Relaxed point defects in YF3 (Pnma)

Each is one defect in a periodic cell, named by the atoms that it adds and removes. Nearby atoms may have rearranged, and its site needn't be the most stable one. Unless it was free, the lattice is the bulk crystal's, which may come from another functional.

One interstitial Ni atom (F72NiY24, charge +2, atomic moments summing to 2 μB), relaxed in r2SCAN:
97
Lattice="6.3779 -6.8623 4.3746 -6.3779 -6.8623 -4.3746 6.3779 0 -8.7491" pbc="T T T"
F 2.251 -6.389 -11.484
Y 2.39 -8.667 -10.49
F 1.075 -7.277 -9.276
Y 5.562 -8.529 -9.001
F 3.039 -5.12 -9.017
Y 5.576 -1.689 -8.966
Y 0.826 -5.144 -8.44
F 3.319 -8.588 -8.349
F 5.352 -3.873 -8.288
F 5.423 -13.279 -8.232
F 5.294 -10.68 -8.2
F -1.077 -6.455 -8.236
F 5.34 -6.383 -8.249
F 2.134 -10.728 -7.09
F 8.631 -10.737 -7.081
F 8.538 -6.421 -7.078
F 8.548 -3.862 -7.051
F 2.108 -6.436 -7.042
F 2.098 -3.878 -7.027
Y 4.011 -12.011 -6.859
F 0.096 -8.607 -6.94
F 6.546 -8.578 -6.944
F 6.609 -1.718 -6.941
Y 4.044 -5.144 -6.799
Y 2.367 -8.581 -6.277
Y 8.751 -8.546 -6.283
Y 2.33 -1.727 -6.338
F 6.28 -11.987 -6.196
F -0.234 -5.152 -6.195
F 6.258 -5.131 -6.183
F 4.267 -7.303 -6.083
F 4.278 -2.991 -6.108
F 4.267 -0.434 -6.095
F 4.243 -9.865 -6.047
F -2.254 -7.343 -6.027
F 1.082 -9.914 -4.938
F 7.474 -9.864 -4.902
F -5.072 -7.27 -4.909
F 0.953 -7.315 -4.904
F 7.448 -7.291 -4.889
F 3.057 -12.006 -4.787
F 3.022 -5.162 -4.779
F 1.023 -2.996 -4.848
F 7.415 -3.017 -4.849
Y -0.77 -8.74 -4.722
Y 5.559 -8.57 -4.682
F 9.442 -5.156 -4.723
Y 5.551 -1.725 -4.696
Ni -3.19 -6.866 -4.381
Y 0.8 -5.181 -4.17
Y 0.813 -12.064 -4.135
Y 7.195 -5.162 -4.082
F 3.337 -1.749 -4.119
F 3.312 -8.575 -4.04
F 9.732 -8.57 -3.982
F -1.044 -10.773 -3.862
F 5.339 -10.715 -3.914
F -1.309 -6.461 -3.853
F 5.307 -6.44 -3.874
F 5.28 -3.866 -3.859
F -2.924 -8.67 -3.811
F -1.102 -3.91 -3.811
F 2.15 -13.324 -2.799
F 2.078 -10.715 -2.775
F 2.117 -6.461 -2.778
F 2.089 -3.952 -2.778
F 8.487 -6.428 -2.68
Y 3.987 -11.925 -2.647
F 0.117 -8.561 -2.622
F 6.497 -8.6 -2.58
F 0.045 -1.682 -2.556
Y 4.002 -5.187 -2.48
Y 2.208 -1.837 -2.25
Y -2.211 -5.032 -2.137
Y 2.32 -8.567 -1.965
F -0.119 -12.033 -1.765
F -0.047 -5.187 -1.831
F 6.208 -5.153 -1.818
F 4.207 -9.869 -1.712
F 4.217 -7.311 -1.685
F 4.123 -2.995 -1.681
F -2.08 -9.879 -1.612
F -2.152 -7.269 -1.589
F -2.091 -2.917 -1.609
F 2.922 -11.924 -0.577
F 1.099 -2.959 -0.576
F 1.042 -9.82 -0.526
F 1.069 -7.277 -0.538
F 7.413 -7.348 -0.514
F 3.05 -5.149 -0.403
Y 5.481 -8.603 -0.309
Y 0.768 -11.853 0.335
Y 0.894 -5.129 0.296
F 3.326 -8.582 0.39
F 5.307 -6.454 0.525
Y 4.056 -5.164 1.952
F 4.259 -7.27 2.766

One interstitial Ni atom (F72NiY24, charge +4), loosely relaxed in r2SCAN:
97
Lattice="6.3779 -6.8623 4.3746 -6.3779 -6.8623 -4.3746 6.3779 0 -8.7491" pbc="T T T"
F 2.052 -6.314 -11.664
Y 2.242 -8.535 -10.877
Y 5.467 -8.424 -9.287
F 1.093 -7.254 -9.348
F 2.822 -5.063 -9.34
Y 5.508 -1.789 -9.041
F 5.486 -13.223 -8.264
F -1.045 -6.413 -8.284
F 5.205 -3.904 -8.273
F 3.578 -8.651 -8.16
F 5.283 -6.448 -8.185
Y 0.902 -5.28 -8.245
F 5.499 -10.742 -8.06
F 8.01 -10.641 -7.219
F 8.464 -3.823 -7.157
F 6.58 -8.612 -7.138
F 2.315 -6.463 -7.082
F 8.469 -6.351 -7.061
F 2.197 -3.85 -7.122
F 2.313 -10.734 -7.043
F 0.214 -8.473 -6.988
F 6.44 -1.757 -6.967
Y 3.919 -12.257 -6.945
Y 4.129 -5.169 -6.669
Ni 6.381 -10.285 -6.576
Y 2.366 -8.572 -6.286
Y 8.834 -8.302 -6.209
F -0.093 -5.221 -6.152
F 6.306 -5.083 -6.195
Y 2.398 -1.779 -6.159
F -2.171 -7.251 -6.113
F 4.282 -0.488 -6.099
F 6.191 -11.961 -6.022
F 4.285 -3.018 -6.008
F 4.76 -9.923 -5.937
F 4.312 -7.384 -5.86
F 7.271 -9.841 -5.095
F 1.033 -9.863 -4.97
F 1.098 -7.273 -4.91
F 7.263 -7.349 -4.894
F 7.553 -2.935 -4.89
F 3.096 -12.027 -4.767
F 1.079 -3.035 -4.827
Y -0.822 -8.52 -4.749
F 9.475 -5.213 -4.747
F 3.046 -5.119 -4.703
F -3.191 -4.946 -4.73
Y 5.606 -1.713 -4.65
Y 0.823 -11.979 -4.195
F 3.181 -8.767 -4.055
F -3.046 -8.58 -4.085
Y 5.32 -8.373 -4.059
Y 7.244 -5.05 -4.124
F -1.088 -10.667 -3.956
F 9.656 -8.488 -4.039
Y 0.817 -5.187 -4.036
F 3.359 -1.681 -4.016
F -1.108 -6.43 -3.869
F 5.314 -6.204 -3.91
F -1.043 -3.842 -3.814
F 5.389 -3.781 -3.846
F 5.473 -10.689 -3.729
F 2.104 -10.747 -2.68
F 2.168 -6.451 -2.677
F 8.428 -6.497 -2.708
F 2.114 -3.89 -2.667
F 0.087 -8.482 -2.632
F 2.017 -13.159 -2.459
Y 4.065 -11.988 -2.51
Y -2.379 -5.133 -2.493
F 0.077 -1.718 -2.538
F 6.636 -8.578 -2.393
Y 4.033 -5.08 -2.435
F -0.264 -11.989 -2.02
F 4.354 -7.411 -1.964
Y 2.345 -1.758 -1.984
Y 2.303 -8.576 -1.9
F 6.292 -5.127 -1.871
F -0.218 -5.224 -1.802
F -2.211 -9.849 -1.66
F 4.266 -9.821 -1.726
F -2.328 -7.241 -1.695
F -2.32 -2.97 -1.742
F 4.258 -2.951 -1.747
F 0.897 -9.875 -0.678
F 0.992 -3.053 -0.567
F 1.038 -7.288 -0.505
F 1.065 -0.632 -0.506
F 7.501 -7.306 -0.376
F 3.016 -5.162 -0.403
Y 1.049 -12.188 -0.349
Y 5.546 -8.585 -0.22
Y 0.774 -5.126 0.236
F 5.248 -6.399 0.34
F 3.275 -8.535 0.355
Y 3.971 -5.058 1.742
F 4.326 -7.201 2.671

One interstitial Ni atom (F72NiY24, charge -2), relaxed in r2SCAN:
97
Lattice="6.3779 -6.8623 4.3746 -6.3779 -6.8623 -4.3746 6.3779 0 -8.7491" pbc="T T T"
Y 2.39 -8.62 -10.652
F 1.765 -5.472 -10.523
F 1.084 -7.425 -9.183
Y 5.573 -8.594 -8.99
F 3.364 -5.093 -8.884
Y 5.531 -1.714 -8.917
Y 0.916 -5.187 -8.571
F 3.382 -8.623 -8.294
F 5.345 -13.279 -8.16
F 5.316 -10.694 -8.158
F -1.003 -6.481 -8.19
F 5.445 -6.456 -8.142
F 5.442 -3.853 -8.135
F 2.107 -10.726 -7.104
F 2.154 -6.436 -7.079
F 8.552 -6.431 -7.111
F 2.109 -3.874 -7.086
F 8.515 -3.917 -7.064
Y 3.97 -12.008 -6.885
F 0.143 -8.613 -6.94
F 6.548 -8.597 -6.932
Y 4.069 -5.158 -6.793
F 6.42 -1.759 -6.834
Y 2.366 -8.567 -6.298
Y 8.802 -8.555 -6.322
Y 2.339 -1.746 -6.29
F -0.195 -5.178 -6.11
F 6.261 -5.178 -6.137
F 5.869 -11.959 -5.95
F 4.202 -9.855 -6.001
F -2.131 -7.311 -6.041
F 4.271 -7.306 -6.038
F 4.215 -3.019 -6.032
F 4.191 -0.456 -6.023
F 7.51 -9.875 -4.97
F 1.081 -9.873 -4.948
F 1.089 -7.291 -4.917
F 7.458 -7.306 -4.926
F 7.393 -3.065 -4.882
F 1.035 -3.045 -4.947
F 3.059 -12.012 -4.802
F 9.429 -5.163 -4.774
Y -0.799 -8.599 -4.701
Y 5.581 -8.609 -4.687
F 3.032 -5.16 -4.741
Y 5.541 -1.734 -4.65
Y 0.853 -12.02 -4.123
Y 0.782 -5.152 -4.078
Y 7.207 -5.166 -4.108
F 9.7 -8.55 -3.955
F 3.36 -8.544 -4.007
F 3.306 -1.75 -4.02
F -1.005 -10.776 -3.928
F -2.823 -8.972 -3.938
Ni -3.849 -6.996 -3.858
F 5.333 -6.454 -3.878
F -1.127 -3.9 -3.853
F 5.297 -3.901 -3.89
F 5.423 -10.692 -3.803
F -1 -6.48 -3.804
F 2.183 -13.307 -2.822
F 2.162 -10.679 -2.841
F 0.2 -1.87 -2.751
F 8.477 -6.451 -2.729
F 2.132 -6.436 -2.72
F 2.121 -3.888 -2.707
Y 4.065 -11.996 -2.556
F 0.178 -8.581 -2.643
F 6.542 -8.566 -2.616
Y 4.016 -5.15 -2.496
Y -2.426 -5.233 -2.389
Y 2.361 -8.579 -1.954
Y 2.322 -1.711 -1.97
F -0.12 -11.929 -1.857
F 6.24 -5.158 -1.838
F -0.11 -5.145 -1.792
F 4.261 -3.005 -1.768
F 4.265 -9.817 -1.731
F 4.269 -7.268 -1.708
F -2.065 -9.914 -1.624
F -2.1 -2.944 -1.583
F -2.101 -7.315 -1.505
F 0.751 -0.403 -0.921
F 2.974 -11.831 -0.71
F 1.034 -9.818 -0.617
F 1.088 -7.295 -0.551
F 7.426 -7.308 -0.57
F 1.081 -2.947 -0.509
F 3.078 -5.14 -0.407
Y 5.54 -8.61 -0.314
Y 0.873 -5.146 0.244
Y 0.904 -11.989 0.298
F 3.389 -8.448 0.335
F 5.354 -6.458 0.526
F 2.333 -10.48 1.374
Y 4.076 -5.134 1.895
F 4.286 -7.26 2.746

One interstitial Ni atom (F72NiY24, charge -4), loosely relaxed in r2SCAN:
97
Lattice="6.3779 -6.8623 4.3746 -6.3779 -6.8623 -4.3746 6.3779 0 -8.7491" pbc="T T T"
F 2 -6.451 -11.438
Y 2.191 -8.685 -10.856
F 3.872 -7.496 -10.359
F 1.113 -7.361 -9.289
Y 5.538 -8.504 -9.118
F 3.118 -5.171 -9.061
Y 5.511 -1.772 -9.117
Y 0.905 -5.183 -8.49
F -0.968 -6.481 -8.259
F 5.427 -3.968 -8.274
F 5.245 -10.735 -8.241
F 3.511 -8.608 -8.145
F 5.545 -6.508 -7.863
F 8.45 -6.386 -7.161
F 8.514 -10.763 -7.147
F 2.135 -10.706 -7.104
F 2.225 -6.47 -7.103
F 2.234 -3.88 -7.075
F 8.371 -3.943 -7.144
F 6.515 -8.73 -7.014
F 0.187 -8.582 -6.971
F 6.387 -1.731 -6.973
Y 4.023 -11.982 -6.832
Y 4.099 -5.181 -6.788
F 0.072 -5.226 -6.366
Y 8.65 -8.563 -6.348
F 6.226 -12.02 -6.194
Y 2.357 -8.554 -6.245
Y 2.471 -1.706 -6.244
F -2.064 -7.327 -6.065
F 4.314 -3.016 -6.005
F 4.302 -0.4 -6.011
F 4.22 -9.893 -5.931
F 4.27 -7.296 -5.905
F 6.101 -5.051 -5.906
F 0.987 -9.902 -4.957
F 7.369 -7.257 -5.012
F 1.059 -2.923 -4.957
F 2.96 -12.046 -4.887
F 7.466 -9.917 -4.948
F 0.946 -7.23 -4.928
F 7.446 -3.006 -4.903
F -3.593 -5.525 -4.84
F 9.352 -5.142 -4.795
F 3.098 -5.154 -4.72
Y -0.815 -8.599 -4.627
Y 5.539 -8.621 -4.572
Y 5.581 -1.708 -4.62
Y 0.567 -4.966 -4.166
Y 0.82 -12.034 -4.103
F -3.068 -8.577 -4.057
F 2.992 -8.469 -4.124
Y 7.189 -5.164 -4.036
F 3.384 -1.666 -4
F 5.376 -10.847 -3.916
F 9.777 -8.587 -3.917
F -1.078 -10.729 -3.828
F -1.114 -6.567 -3.78
F 11.643 -6.455 -3.846
F 5.335 -3.812 -3.766
F 5.32 -6.459 -3.718
F 2.169 -10.776 -2.852
F 2.12 -13.324 -2.765
F 6.973 -8.511 -2.837
F 8.588 -6.433 -2.773
F 2.197 -3.655 -2.826
F 4.71 -8.888 -2.62
F 0.071 -8.693 -2.559
F 0.127 -1.659 -2.571
F 1.836 -6.058 -2.501
Y 3.918 -5.094 -2.522
Y -2.3 -5.217 -2.418
Y 4.094 -11.968 -2.322
F -0.116 -4.33 -2.087
Y 2.51 -8.785 -1.878
Y 2.357 -1.642 -1.913
F -0.2 -12.038 -1.793
F 6.228 -5.148 -1.797
F -2.272 -9.923 -1.671
F 4.263 -2.978 -1.658
F -2.271 -2.993 -1.59
F 3.955 -7.033 -1.482
F -0.579 -6.404 -1.377
F 0.973 -9.97 -0.585
F 7.481 -7.241 -0.602
F 1.135 -2.926 -0.486
F 0.966 -0.464 -0.51
Y 5.497 -8.55 -0.403
F 1.266 -7.529 -0.425
F 3.078 -4.964 -0.386
Ni 4.264 -10.591 -0.298
Y 0.865 -5.272 -0.178
Y 0.762 -12.025 0.292
F 3.426 -8.416 0.596
F 5.32 -6.395 0.559
Y 3.94 -5.156 1.883
F 4.164 -7.258 2.776

One interstitial Ni atom (F72NiY24, charge -3, atomic moments summing to 0.7 μB), loosely relaxed in r2SCAN:
97
Lattice="6.3779 -6.8623 4.3746 -6.3779 -6.8623 -4.3746 6.3779 0 -8.7491" pbc="T T T"
F 2.048 -6.445 -11.481
Y 2.199 -8.678 -10.859
F 3.882 -7.483 -10.345
F 1.107 -7.351 -9.31
Y 5.526 -8.503 -9.084
F 3.118 -5.169 -9.062
Y 5.507 -1.753 -9.121
Y 0.91 -5.186 -8.507
F 5.409 -3.964 -8.288
F 5.245 -10.73 -8.24
F 3.494 -8.611 -8.151
F -0.976 -6.492 -8.242
F 5.521 -6.507 -7.857
F 8.388 -3.936 -7.164
F 8.508 -10.767 -7.115
F 2.131 -10.71 -7.099
F 2.219 -6.465 -7.107
F 8.449 -6.388 -7.137
F 2.221 -3.866 -7.085
F 6.511 -8.732 -7.012
F 0.176 -8.591 -6.96
F 6.397 -1.727 -6.991
Y 4.019 -11.98 -6.827
Y 4.09 -5.178 -6.775
Y 8.638 -8.567 -6.353
F 0.068 -5.201 -6.375
Y 2.458 -1.701 -6.263
F 6.237 -12.035 -6.211
Y 2.359 -8.549 -6.248
F -2.077 -7.304 -6.061
F 4.307 -3.011 -6.018
F 4.297 -0.403 -6.014
F 4.209 -9.88 -5.922
F 4.272 -7.299 -5.902
F 6.113 -5.051 -5.923
F 7.349 -7.289 -4.972
F 2.972 -12.027 -4.866
F 1.012 -9.88 -4.924
F 7.447 -9.881 -4.905
F 0.946 -7.221 -4.937
F -3.615 -5.405 -4.904
F 7.447 -3.004 -4.911
F 1.079 -2.927 -4.939
F 9.354 -5.147 -4.797
F 3.057 -5.147 -4.727
Y -0.822 -8.589 -4.64
Y 5.58 -1.715 -4.627
Y 5.492 -8.63 -4.515
Y 0.613 -4.99 -4.178
Y 0.836 -12.012 -4.084
F -3.069 -8.576 -4.066
F 3.028 -8.407 -4.099
F 5.379 -10.886 -3.973
Y 7.193 -5.171 -4.041
F 3.381 -1.684 -4.007
F 9.759 -8.58 -3.939
F 11.634 -6.45 -3.867
F -1.078 -10.715 -3.831
F -1.116 -6.551 -3.779
F 5.331 -3.826 -3.778
F 5.302 -6.467 -3.721
F 2.156 -13.303 -2.765
F 2.218 -10.738 -2.81
F 8.578 -6.439 -2.763
F 2.198 -3.701 -2.804
F 6.828 -8.467 -2.689
F 0.131 -8.664 -2.567
F 0.127 -1.659 -2.61
F 4.598 -9.169 -2.537
F 1.887 -6.165 -2.541
Y 3.937 -5.099 -2.514
Y 4.122 -11.972 -2.356
Y -2.282 -5.234 -2.364
F -0.11 -4.347 -2.14
Y 2.426 -8.696 -1.897
Y 2.351 -1.647 -1.936
F -0.181 -12.022 -1.811
F 6.233 -5.148 -1.786
F -2.257 -9.91 -1.675
F 4.257 -2.972 -1.665
F -2.255 -2.99 -1.617
F 4.04 -7.096 -1.545
F -0.561 -6.393 -1.36
F 0.991 -9.947 -0.576
F 7.511 -7.236 -0.555
F 1.117 -2.929 -0.508
F 0.975 -0.452 -0.535
Y 5.547 -8.502 -0.43
F 1.258 -7.502 -0.395
F 3.075 -5.023 -0.396
Ni 4.28 -10.631 -0.215
Y 0.854 -5.252 -0.116
Y 0.758 -12.018 0.295
F 3.405 -8.473 0.515
F 5.323 -6.392 0.543
Y 3.951 -5.153 1.889
F 4.167 -7.273 2.734

One interstitial Ni atom (F72NiY24, charge -1, atomic moments summing to 0.9 μB), loosely relaxed in r2SCAN:
97
Lattice="6.3779 -6.8623 4.3746 -6.3779 -6.8623 -4.3746 6.3779 0 -8.7491" pbc="T T T"
F 1.859 -5.794 -10.66
Y 2.368 -8.636 -10.594
F 1.074 -7.46 -9.127
Y 5.568 -8.567 -9.018
Y 5.534 -1.72 -8.957
F 3.305 -5.027 -8.95
Y 0.952 -5.195 -8.646
F 3.383 -8.602 -8.309
F 5.349 -13.276 -8.182
F 5.319 -10.685 -8.183
F -0.997 -6.447 -8.239
F 5.405 -6.435 -8.183
F 5.433 -3.841 -8.159
F 2.114 -10.722 -7.109
F 2.161 -6.425 -7.108
F 8.55 -6.415 -7.099
F 2.084 -3.878 -7.09
F 8.532 -3.882 -7.087
F 6.544 -8.579 -6.951
Y 3.98 -12.006 -6.877
F 0.131 -8.63 -6.931
Y 4.052 -5.149 -6.816
F 6.433 -1.727 -6.847
Y 2.375 -8.565 -6.312
Y 8.785 -8.542 -6.313
Y 2.332 -1.743 -6.316
F 6.253 -5.175 -6.152
F 6.007 -11.913 -6.091
F -2.136 -7.318 -6.065
F -0.198 -5.183 -6.105
F 4.216 -3.016 -6.054
F 4.212 -9.861 -6.011
F 4.267 -7.302 -6.04
F 4.201 -0.443 -6.042
F 7.509 -9.879 -4.975
F 1.116 -9.871 -4.926
F 1.103 -7.289 -4.925
F 7.448 -7.31 -4.914
F -3.361 -5.025 -4.934
F 7.384 -3.081 -4.897
F 1.043 -3.012 -4.916
F 3.071 -12.005 -4.791
F 3.037 -5.156 -4.759
F 9.421 -5.173 -4.763
Y -0.763 -8.596 -4.72
Y 5.573 -8.614 -4.681
Y 5.53 -1.735 -4.659
Y 0.86 -12.01 -4.124
Y 0.803 -5.155 -4.114
Y 7.193 -5.172 -4.099
F 3.319 -1.744 -4.058
F 3.366 -8.559 -3.996
F 9.708 -8.558 -3.98
Ni -3.932 -7.254 -4.014
F -0.995 -10.757 -3.9
F 5.322 -6.451 -3.862
F 5.281 -3.88 -3.857
F 5.434 -10.724 -3.835
F -1.02 -6.464 -3.82
F -1.097 -3.881 -3.849
F -2.666 -8.799 -3.73
F 2.175 -13.289 -2.799
F 2.163 -10.707 -2.78
F 2.132 -6.436 -2.725
F 8.474 -6.443 -2.714
F 2.111 -3.898 -2.732
F 0.121 -1.799 -2.676
F 0.176 -8.569 -2.616
F 6.528 -8.567 -2.606
Y 4.079 -11.998 -2.524
Y 4.014 -5.152 -2.476
Y -2.38 -5.191 -2.435
Y 2.291 -1.725 -2.073
Y 2.364 -8.579 -1.95
F -0.124 -11.933 -1.808
F -0.139 -5.145 -1.789
F 6.235 -5.145 -1.825
F 4.266 -9.833 -1.717
F 4.256 -7.274 -1.684
F 4.185 -2.993 -1.682
F -2.092 -9.922 -1.572
F -2.106 -2.967 -1.617
F -2.16 -7.274 -1.548
F 0.837 -0.356 -0.818
F 1.048 -9.825 -0.581
F 1.089 -7.286 -0.543
F 7.435 -7.311 -0.545
F 1.091 -2.949 -0.542
F 3.071 -5.144 -0.399
Y 5.534 -8.594 -0.309
Y 0.855 -11.936 0.318
Y 0.871 -5.138 0.252
F 3.367 -8.501 0.351
F 5.355 -6.438 0.531
F 2.253 -10.548 1.49
Y 4.078 -5.127 1.911
F 4.286 -7.267 2.736

One interstitial Ni atom (F72NiY24, charge +3, atomic moments summing to 1 μB), loosely relaxed in r2SCAN:
97
Lattice="6.3779 -6.8623 4.3746 -6.3779 -6.8623 -4.3746 6.3779 0 -8.7491" pbc="T T T"
F 2.051 -6.342 -11.612
Y 2.278 -8.547 -10.803
Y 5.484 -8.453 -9.258
F 1.082 -7.262 -9.319
F 2.895 -5.091 -9.267
Y 5.533 -1.755 -9.032
F 3.473 -8.61 -8.273
F -1.048 -6.427 -8.265
Y 0.89 -5.251 -8.275
F 5.25 -3.882 -8.259
F 5.458 -13.246 -8.237
F 5.29 -6.44 -8.214
F 5.468 -10.747 -8.145
F 8.18 -10.63 -7.168
F 2.24 -10.731 -7.073
F 6.558 -8.602 -7.11
F 2.269 -6.462 -7.068
F 8.487 -6.384 -7.073
F 2.18 -3.849 -7.108
F 8.475 -3.84 -7.128
F 0.207 -8.518 -6.979
F 6.477 -1.734 -6.965
Y 3.921 -12.183 -6.937
Y 4.097 -5.158 -6.729
Ni 6.374 -10.282 -6.579
Y 2.393 -8.587 -6.288
Y 8.831 -8.38 -6.224
F -0.099 -5.201 -6.17
F 6.277 -5.107 -6.196
Y 2.385 -1.757 -6.195
F -2.153 -7.269 -6.097
F 4.267 -0.458 -6.089
F 6.191 -11.961 -6.048
F 4.567 -9.934 -5.99
F 4.279 -3 -6.033
F 4.321 -7.362 -5.92
F 7.282 -9.817 -5.014
F 1.056 -9.855 -4.945
F 1.085 -7.279 -4.918
F 7.293 -7.319 -4.921
F 1.069 -3.025 -4.857
F 7.501 -2.96 -4.901
F 3.076 -12.02 -4.789
F 9.462 -5.192 -4.756
F -3.219 -5.027 -4.757
Y -0.826 -8.535 -4.727
F 3.051 -5.128 -4.727
Y 5.584 -1.717 -4.649
Y 0.829 -11.987 -4.175
Y 5.379 -8.441 -4.209
F -3.056 -8.575 -4.058
Y 0.819 -5.17 -4.056
Y 7.222 -5.084 -4.128
F 3.212 -8.676 -4.025
F 9.669 -8.51 -4.03
F 3.346 -1.691 -4.022
F -1.071 -10.679 -3.931
F -1.09 -6.424 -3.868
F 5.309 -6.289 -3.852
F 5.353 -3.817 -3.865
F 5.414 -10.714 -3.769
F -1.06 -3.848 -3.839
F 2.115 -10.737 -2.694
F 8.44 -6.483 -2.725
F 2.151 -6.435 -2.691
F 2.119 -3.878 -2.683
F 2.07 -13.202 -2.587
F 0.095 -8.5 -2.614
F 0.1 -1.727 -2.557
Y 4.045 -12 -2.508
Y -2.398 -5.116 -2.498
F 6.597 -8.572 -2.442
Y 4.028 -5.101 -2.436
F -0.223 -11.993 -1.967
Y 2.347 -1.74 -1.971
Y 2.328 -8.566 -1.897
F 6.276 -5.116 -1.854
F 4.304 -7.364 -1.824
F -0.211 -5.185 -1.805
F -2.182 -9.854 -1.678
F 4.259 -9.828 -1.717
F -2.273 -7.24 -1.716
F -2.244 -2.972 -1.71
F 4.257 -2.962 -1.731
F 0.958 -9.853 -0.64
F 1.063 -0.551 -0.56
F 1.043 -7.276 -0.52
F 1.021 -3.025 -0.549
F 7.477 -7.303 -0.44
F 3.03 -5.15 -0.39
Y 0.993 -12.125 -0.2
Y 5.541 -8.579 -0.233
Y 0.793 -5.124 0.239
F 3.296 -8.547 0.38
F 5.277 -6.402 0.403
Y 3.99 -5.083 1.782
F 4.313 -7.221 2.689

One interstitial Ni atom (F144NiY48), relaxed in r2SCAN:
193
Lattice="0 -13.7245 0 12.7558 -6.8623 0 0 -6.8623 13.1237" pbc="T T T"
Ni 2.503 -7.72 0.081
Y 0.83 -11.984 0.259
Y 7.219 -12.019 0.265
Y 7.215 -5.144 0.265
Y 0.775 -5.034 0.319
F 3.324 -15.426 0.379
F 9.688 -15.441 0.395
F 9.713 -8.56 0.379
F 11.699 -20.137 0.524
F 11.679 -17.582 0.546
F 5.32 -13.297 0.518
F 5.372 -10.75 0.503
F 11.656 -10.675 0.54
F 5.336 -6.429 0.506
F 5.317 -3.866 0.523
F 11.663 -13.255 0.568
F 3.836 -8.718 0.801
F 2.131 -10.698 1.646
F 8.501 -17.589 1.662
F 2.126 -13.271 1.663
F 8.5 -13.291 1.663
F 8.499 -10.723 1.662
F 8.508 -6.422 1.657
F 2.138 -3.815 1.669
F 6.509 -15.441 1.803
F 6.54 -8.576 1.77
F 2.055 -6.328 1.777
F 0.134 -1.707 1.806
Y 10.398 -18.867 1.923
Y 4.03 -11.993 1.91
Y 10.374 -11.998 1.934
F 0.081 -8.576 1.875
Y 4.03 -5.139 1.931
Y 8.716 -8.57 2.447
Y 2.349 -15.414 2.459
Y 8.713 -15.441 2.46
F 12.608 -18.865 2.581
F 6.234 -12.016 2.577
F 12.584 -11.959 2.588
Y 2.344 -8.621 2.585
F 6.231 -5.146 2.57
F 4.246 -16.71 2.703
F 10.595 -16.722 2.727
F 10.591 -14.152 2.733
F 4.241 -14.147 2.703
F 10.601 -9.852 2.725
F 10.617 -7.292 2.708
F 4.206 -7.245 2.806
F 4.246 -9.94 2.865
F 7.425 -16.72 3.848
F 7.427 -14.159 3.85
F 7.429 -9.855 3.847
F 7.431 -7.291 3.842
F 1.043 -14.158 3.858
F 1.028 -9.881 3.891
F 1.036 -7.305 3.907
F 1.051 -2.988 3.858
F 9.418 -18.877 3.991
F 3.027 -12.027 3.998
F 9.417 -12 3.999
F 3.046 -5.11 4.018
Y 5.534 -15.434 4.094
Y 11.89 -15.44 4.123
Y 5.548 -8.568 4.108
Y 11.906 -8.578 4.1
Y 7.209 -18.872 4.643
Y 7.206 -12.01 4.648
F 3.319 -15.436 4.738
Y 0.824 -12.02 4.66
Y 0.83 -5.141 4.655
F 9.689 -15.442 4.759
F 3.339 -8.574 4.819
F 9.701 -8.571 4.761
F 11.689 -20.162 4.903
F 5.324 -17.589 4.881
F 11.678 -17.598 4.903
F 5.318 -13.287 4.886
F 11.685 -13.281 4.896
F 11.695 -10.719 4.902
F 5.337 -6.424 4.926
F 5.354 -10.719 4.956
F 8.5 -20.153 6.036
F 8.509 -17.588 6.027
F 2.12 -13.299 6.05
F 8.512 -13.293 6.029
F 8.5 -10.725 6.037
F 2.114 -17.585 6.054
F 2.13 -10.732 6.05
F 2.129 -6.423 6.051
F 0.133 -15.445 6.185
F 6.525 -15.438 6.17
F 0.133 -8.587 6.194
F 6.514 -8.57 6.181
Y 4.025 -18.874 6.286
Y 10.391 -18.874 6.288
Y 4.024 -12.007 6.29
Y 10.392 -12.005 6.286
Y 2.353 -15.443 6.806
Y 8.737 -15.44 6.822
Y 8.716 -8.577 6.827
F 6.236 -18.859 6.947
F 12.607 -18.88 6.946
F 12.609 -12.003 6.936
Y 2.353 -8.582 6.853
F 4.261 -16.727 7.034
F 4.256 -14.159 7.037
F 6.239 -12.028 6.951
F 10.609 -21.018 7.08
F 10.617 -16.724 7.076
F 10.622 -14.159 7.071
F 4.239 -9.865 7.104
F 10.609 -9.859 7.075
F 4.241 -7.294 7.1
F 7.43 -21.019 8.225
F 7.446 -16.728 8.205
F 1.061 -14.174 8.241
F 7.453 -14.158 8.211
F 1.053 -9.865 8.235
F 7.426 -9.859 8.222
F 1.047 -7.303 8.221
F 3.049 -18.876 8.35
F 1.072 -16.708 8.263
Y 11.899 -22.301 8.447
F 9.421 -18.878 8.355
Y 5.571 -15.44 8.419
F 3.045 -12.013 8.364
F 9.423 -12 8.354
Y 11.916 -15.445 8.469
Y 5.538 -8.581 8.481
Y 7.216 -18.87 9.012
F 3.375 -15.451 9.003
Y 0.831 -12.002 9.021
Y 7.213 -12.008 9.013
Y 0.826 -5.177 8.997
F 9.704 -22.3 9.131
F 9.714 -15.438 9.114
F 3.325 -8.584 9.136
F 5.33 -13.296 9.24
F 11.7 -24.455 9.258
F 5.326 -20.153 9.273
F 11.698 -20.146 9.275
F 5.321 -17.58 9.262
F 11.686 -17.586 9.255
F 11.686 -13.297 9.252
F 5.319 -10.731 9.279
F 2.142 -20.182 10.391
F 8.509 -20.15 10.409
F 2.118 -17.682 10.384
F 8.528 -17.584 10.385
F 2.126 -13.288 10.383
F 8.523 -13.287 10.388
F 2.129 -10.727 10.421
F 8.507 -10.72 10.405
F 6.554 -15.453 10.507
F 0.036 -15.422 10.521
F 0.141 -8.57 10.545
F 6.514 -22.303 10.55
Y 4.035 -18.885 10.665
Y 10.402 -18.867 10.666
Y 4.024 -12.023 10.661
Y 10.401 -11.997 10.656
Y 2.251 -15.52 10.917
Y 8.721 -22.299 11.2
Y 8.758 -15.434 11.179
Y 2.352 -8.575 11.208
F 12.599 -25.761 11.305
F 6.246 -18.863 11.305
F 12.589 -18.799 11.329
F 6.237 -12.018 11.31
F 4.186 -16.724 11.445
F 10.63 -16.706 11.449
F 4.271 -14.176 11.385
F 10.627 -14.143 11.449
F 10.607 -23.581 11.475
F 4.25 -21.025 11.455
F 10.605 -21.008 11.488
F 4.239 -9.868 11.464
F 0.952 -16.744 12.493
F 0.888 -13.988 12.513
F 7.426 -23.586 12.593
F 7.429 -21.025 12.595
F 7.488 -16.736 12.566
F 7.474 -14.143 12.568
F 1.039 -9.821 12.611
F 1.055 -7.274 12.596
F 3.045 -18.871 12.736
F 9.422 -18.861 12.736
Y 5.63 -15.456 12.74
F 9.423 -12.005 12.732
Y 11.91 -15.402 12.848
F 3.01 -11.996 12.752
Y 5.535 -22.306 12.852
Y 11.879 -22.3 12.897
